Relaxed crystal structures

Ra3Ga3N5 (C2/c), relaxed in r2SCAN:
{"group": "C2/c", "cell": {"a": 17.072, "b": 8.434, "c": 11.97, "beta": 109.25}, "sites": [["Ra", "4e", 0, 0.1549, 0.25], ["Ra", "4e", 0, 0.6621, 0.25], ["Ra", "8f", 0.1897, 0.4078, 0.3842], ["Ra", "8f", 0.2064, 0.1246, 0.8375], ["Ga", "8f", 0.0783, 0.0667, 0.9994], ["Ga", "8f", 0.0784, 0.436, 0.0551], ["Ga", "8f", 0.0956, 0.2451, 0.5478], ["N", "8f", 0.0303, 0.3997, 0.4239], ["N", "8f", 0.0429, 0.0758, 0.6126], ["N", "8f", 0.1354, 0.266, 0.0066], ["N", "8f", 0.149, 0.1029, 0.4622], ["N", "8f", 0.1546, 0.4072, 0.6661]]}

Ba3In3N5 (C2/c), relaxed in r2SCAN:
{"group": "C2/c", "cell": {"a": 17.644, "b": 8.876, "c": 12.202, "beta": 111.56}, "sites": [["Ba", "4e", 0, 0.1522, 0.25], ["Ba", "4e", 0, 0.6518, 0.25], ["Ba", "8f", 0.188, 0.4194, 0.3867], ["Ba", "8f", 0.2043, 0.1265, 0.8408], ["In", "8f", 0.0823, 0.0754, 0.9983], ["In", "8f", 0.0829, 0.4287, 0.0638], ["In", "8f", 0.1058, 0.2441, 0.557], ["N", "8f", 0.0324, 0.3975, 0.4139], ["N", "8f", 0.0494, 0.0674, 0.6291], ["N", "8f", 0.1426, 0.2807, -0.016], ["N", "8f", 0.1582, 0.1004, 0.4578], ["N", "8f", 0.1617, 0.412, 0.6952]]}

Ba3Al3N5 (C2/c), relaxed in r2SCAN:
{"group": "C2/c", "cell": {"a": 16.53, "b": 8.126, "c": 11.741, "beta": 109.7}, "sites": [["Ba", "4e", 0, 0.1577, 0.25], ["Ba", "4e", 0, 0.6631, 0.25], ["Ba", "8f", 0.1915, 0.4088, 0.3832], ["Ba", "8f", 0.2074, 0.1238, 0.8395], ["Al", "8f", 0.0771, 0.0649, 0.999], ["Al", "8f", 0.0777, 0.44, 0.0529], ["Al", "8f", 0.0957, 0.2451, 0.5472], ["N", "8f", 0.0293, 0.3979, 0.4257], ["N", "8f", 0.0427, 0.0765, 0.611], ["N", "8f", 0.1335, 0.2664, 0.0075], ["N", "8f", 0.148, 0.1037, 0.4637], ["N", "8f", 0.1537, 0.407, 0.664]]}

Ra3Al3N5 (C2/c), relaxed in r2SCAN:
{"group": "C2/c", "cell": {"a": 16.784, "b": 8.212, "c": 12.102, "beta": 108.97}, "sites": [["Ra", "4e", 0, 0.1567, 0.25], ["Ra", "4e", 0, 0.6629, 0.25], ["Ra", "8f", 0.1925, 0.4073, 0.3837], ["Ra", "8f", 0.2083, 0.124, 0.8401], ["Al", "8f", 0.0761, 0.0639, 0.9995], ["Al", "8f", 0.0766, 0.4402, 0.0511], ["Al", "8f", 0.0937, 0.2454, 0.545], ["N", "8f", 0.0295, 0.3988, 0.4284], ["N", "8f", 0.041, 0.078, 0.6063], ["N", "8f", 0.132, 0.2644, 0.0104], ["N", "8f", 0.1458, 0.1037, 0.4639], ["N", "8f", 0.1519, 0.4063, 0.6564]]}
